Relaxed structures: P63/mmc C(0001) on P212121 BaSiO3(001)

15 cells of C(0001) on 3 of BaSiO3(001), with [1-210] along [110]; the film is strained by +0.4% and −2.8% in the plane and +0.1% along its normal. The learned potential PET-MAD placed the film on the substrate, for up to three pairs of terminations. DFT then relaxed up to 6 Å on each side of the interface, with the rest of the substrate held and the rest of the film rigid, and the same atoms of each slab alone.

The interface (Ba18C120O54Si18), relaxed in r2SCAN+rVV10:
210
Lattice="4.5694 5.5765 0 -9.1388 5.5765 0 0 0 43.2" pbc="T T F"
O -1.097 2.272 6.655
O -5.666 7.848 6.655
O -1.096 7.848 6.655
Ba -3.311 3.793 6.945
Ba 1.258 3.793 6.945
Ba -3.311 9.37 6.945
O -5.672 5.154 7.442
O -1.102 5.154 7.442
O 3.467 5.154 7.442
Si -0.798 1.128 7.712
Si -5.368 6.704 7.712
Si -0.798 6.704 7.712
O 0.84 1.173 8.092
O -3.729 6.749 8.092
O 0.84 6.75 8.092
O -1.443 1.515 9.221
O -6.013 7.092 9.221
O -1.443 7.092 9.221
Si -7.636 7.233 9.54
Si -3.067 7.233 9.54
Si 1.502 7.233 9.54
O -3.364 3.227 9.729
O 1.205 3.227 9.729
O -3.364 8.803 9.729
Ba -5.594 4.535 10.395
Ba -1.025 4.535 10.395
Ba 3.545 4.535 10.395
O -7.98 6.241 10.745
O -3.41 6.241 10.745
O 1.159 6.241 10.745
O -1.158 3.43 12.779
O -5.727 9.006 12.779
O -1.158 9.006 12.779
Ba 1.054 1.756 13.102
Ba -3.515 7.333 13.102
Ba 1.054 7.333 13.102
O -5.74 6.024 13.69
O -1.171 6.024 13.69
O 3.398 6.024 13.69
Si -6.04 4.471 13.953
Si -1.471 4.471 13.953
Si 3.098 4.471 13.953
O -3.093 4.358 14.322
O 1.476 4.358 14.322
O -3.093 9.934 14.322
O -5.378 4.007 15.411
O -0.809 4.007 15.411
O -5.378 9.584 15.411
Si -3.756 3.893 15.78
Si 0.814 3.893 15.78
Si -3.756 9.47 15.78
O -3.456 2.341 16.043
O 1.114 2.341 16.043
O -3.456 7.917 16.043
Ba -1.231 1.032 16.63
Ba -5.8 6.609 16.63
Ba -1.231 6.609 16.63
O -8.012 4.935 16.953
O -3.443 4.935 16.953
O 1.127 4.935 16.953
O -1.117 2.112 19.007
O -5.691 7.685 19.006
O -1.118 7.692 19.004
Ba -3.311 3.81 19.337
Ba 1.262 3.804 19.338
Ba -3.312 9.386 19.343
O -5.647 5.112 20.011
O -1.077 5.119 20.007
O 3.488 5.117 20.016
Si -0.783 1.11 20.21
Si -5.352 6.682 20.206
Si -0.785 6.69 20.206
O 0.842 1.25 20.538
O -3.728 6.83 20.528
O 0.838 6.838 20.532
O -1.447 1.6 21.657
O -6.015 7.162 21.655
O -1.45 7.173 21.655
Si -7.65 7.233 22.037
Si -3.088 7.231 22.032
Si 1.484 7.231 22.036
O -3.383 3.209 22.296
O 1.191 3.213 22.287
O -3.387 8.788 22.285
Ba -5.608 4.529 22.798
Ba -1.038 4.534 22.774
Ba 3.526 4.547 22.799
O -7.957 6.114 23.118
O -3.394 6.113 23.114
O 1.18 6.109 23.115
C -1.014 1.889 26.018
C -3.454 2.264 26.015
C 0.305 2.38 26.024
C -2.132 2.747 26.017
C -4.571 3.124 26.019
C 0.508 3.751 26.028
C -1.93 4.12 26.037
C 1.827 4.241 26.032
C -4.365 4.498 26.032
C -0.609 4.611 26.042
C -6.807 4.865 26.044
C -3.045 4.981 26.04
C -5.486 5.355 26.038
C 2.028 5.613 26.038
C -7.922 5.724 26.049
C -0.405 5.983 26.037
C 3.35 6.094 26.032
C -2.847 6.351 26.038
C 0.913 6.472 26.034
C -5.285 6.729 26.033
C -1.527 6.836 26.028
C -7.722 7.093 26.036
C -3.962 7.209 26.03
C -6.404 7.584 26.029
C -1.322 8.208 26.013
C -3.757 8.579 26.023
C -6.195 8.956 26.031
C -2.438 9.068 26.022
C -4.872 9.44 26.038
C -4.67 10.813 26.046
C 0.061 1.089 29.375
C -2.375 1.457 29.375
C -1.056 1.948 29.372
C -3.49 2.318 29.373
C 1.587 2.945 29.374
C -0.852 3.32 29.372
C -3.291 3.69 29.37
C 0.47 3.804 29.373
C -5.725 4.059 29.374
C -1.971 4.178 29.375
C -4.406 4.552 29.373
C 3.107 4.81 29.373
C -6.838 4.923 29.371
C 0.667 5.176 29.373
C -1.767 5.551 29.376
C 1.987 5.664 29.376
C -4.202 5.923 29.373
C -0.447 6.037 29.372
C -6.638 6.295 29.372
C -2.883 6.412 29.373
C -5.318 6.783 29.377
C -7.757 7.151 29.374
C -0.24 7.408 29.373
C -2.682 7.785 29.373
C -5.12 8.155 29.373
C -1.359 8.264 29.372
C -3.799 8.643 29.372
C -6.234 9.016 29.373
C -3.59 10.015 29.377
C -4.71 10.87 29.376
C -1.05 1.875 32.715
C -3.486 2.247 32.715
C 0.27 2.364 32.715
C -2.167 2.736 32.715
C -4.604 3.107 32.715
C 0.474 3.734 32.715
C -1.963 4.106 32.715
C 1.793 4.223 32.715
C -4.4 4.478 32.715
C -0.644 4.594 32.715
C -6.837 4.849 32.715
C -3.081 4.966 32.715
C -5.518 5.338 32.715
C 1.997 5.593 32.715
C -7.955 5.71 32.715
C -0.44 5.965 32.715
C 3.316 6.081 32.715
C -2.877 6.337 32.715
C 0.879 6.453 32.715
C -5.314 6.708 32.715
C -1.558 6.825 32.715
C -7.751 7.08 32.715
C -3.995 7.197 32.715
C -6.432 7.568 32.715
C -1.354 8.195 32.715
C -3.791 8.567 32.715
C -6.228 8.939 32.715
C -2.472 9.056 32.715
C -4.909 9.427 32.715
C -4.705 10.798 32.715
C 0.057 1.048 36.258
C -1.06 1.908 36.258
C -3.497 2.28 36.258
C 1.58 2.907 36.258
C -0.857 3.279 36.258
C -3.294 3.651 36.258
C 0.463 3.767 36.258
C -5.731 4.022 36.258
C -1.974 4.139 36.258
C -4.411 4.511 36.258
C 3.103 4.766 36.258
C -6.848 4.883 36.258
C 0.666 5.138 36.258
C -1.771 5.51 36.258
C 1.986 5.626 36.258
C -4.208 5.881 36.258
C -0.451 5.998 36.258
C -6.645 6.253 36.258
C -2.888 6.37 36.258
C -5.325 6.741 36.258
C 2.19 6.997 36.258
C -7.762 7.113 36.258
C -0.248 7.368 36.258
C -2.685 7.74 36.258
C -5.122 8.112 36.258
C -1.365 8.228 36.258
C -3.802 8.6 36.258
C -6.239 8.972 36.258
C -3.598 9.971 36.258
C -4.716 10.831 36.258

The strained slab of P63/mmc C(0001) alone (C120), relaxed in r2SCAN+rVV10:
120
Lattice="4.5694 5.5765 0 -9.1388 5.5765 0 0 0 24" pbc="T T F"
C -1.051 1.858 7.027
C -3.489 2.235 7.026
C 0.269 2.349 7.026
C -2.166 2.718 7.024
C -4.606 3.094 7.025
C 0.47 3.721 7.025
C -1.966 4.09 7.026
C 1.791 4.208 7.028
C -4.404 4.465 7.024
C -0.646 4.58 7.025
C -6.839 4.839 7.026
C -3.083 4.95 7.027
C -5.519 5.326 7.025
C 1.995 5.58 7.026
C -7.959 5.693 7.026
C -0.445 5.952 7.025
C 3.315 6.065 7.024
C -2.879 6.322 7.025
C 0.877 6.437 7.026
C -5.315 6.698 7.026
C -1.56 6.812 7.024
C -7.753 7.065 7.025
C -3.994 7.184 7.026
C -6.433 7.554 7.025
C -1.357 8.184 7.026
C -3.791 8.556 7.025
C -6.231 8.925 7.024
C -2.471 9.044 7.026
C -4.911 9.411 7.025
C -4.709 10.782 7.024
C 0.066 1.075 10.382
C -1.052 1.932 10.382
C -3.488 2.305 10.383
C 1.592 2.932 10.382
C -0.845 3.304 10.382
C -3.282 3.676 10.383
C 0.476 3.792 10.381
C -5.717 4.048 10.382
C -1.961 4.165 10.38
C -4.397 4.537 10.381
C 3.12 4.789 10.382
C -6.834 4.908 10.383
C 0.683 5.163 10.383
C -1.758 5.536 10.383
C 2.004 5.649 10.381
C -4.195 5.908 10.382
C -0.436 6.019 10.381
C -6.634 6.28 10.383
C -2.875 6.393 10.381
C -5.314 6.765 10.38
C 2.197 7.022 10.381
C -7.752 7.137 10.381
C -0.238 7.391 10.381
C -2.671 7.764 10.382
C -5.109 8.136 10.383
C -1.352 8.254 10.382
C -3.788 8.623 10.381
C -6.226 8.995 10.381
C -3.584 9.994 10.38
C -4.699 10.855 10.383
C -1.009 1.889 13.722
C -3.446 2.261 13.722
C 0.31 2.377 13.722
C -2.127 2.749 13.722
C -4.564 3.121 13.722
C 0.514 3.748 13.722
C -1.923 4.12 13.722
C 1.833 4.236 13.722
C -4.36 4.492 13.722
C -0.604 4.608 13.722
C -6.797 4.863 13.722
C -3.041 4.98 13.722
C -5.478 5.352 13.722
C 2.037 5.607 13.722
C -7.915 5.723 13.722
C -0.4 5.979 13.722
C 3.357 6.095 13.722
C -2.837 6.35 13.722
C 0.919 6.467 13.722
C -5.274 6.722 13.722
C -1.518 6.839 13.722
C -7.711 7.094 13.722
C -3.955 7.21 13.722
C -6.392 7.582 13.722
C -1.314 8.209 13.722
C -3.751 8.581 13.722
C -6.188 8.953 13.722
C -2.432 9.069 13.722
C -4.869 9.441 13.722
C -4.665 10.812 13.722
C 0.097 1.062 17.265
C -2.34 1.434 17.265
C -1.02 1.922 17.265
C -3.457 2.294 17.265
C 1.62 2.921 17.265
C -0.817 3.293 17.265
C -3.254 3.664 17.265
C 0.503 3.781 17.265
C -5.691 4.036 17.265
C -1.934 4.153 17.265
C -4.371 4.525 17.265
C 3.143 4.78 17.265
C -6.808 4.896 17.265
C 0.706 5.152 17.265
C -1.731 5.523 17.265
C 2.026 5.64 17.265
C -4.168 5.895 17.265
C -0.411 6.012 17.265
C -6.605 6.267 17.265
C -2.848 6.383 17.265
C -5.285 6.755 17.265
C -7.722 7.127 17.265
C -0.207 7.382 17.265
C -2.644 7.754 17.265
C -5.082 8.126 17.265
C -1.325 8.242 17.265
C -3.762 8.614 17.265
C -6.199 8.986 17.265
C -3.558 9.985 17.265
C -4.676 10.845 17.265
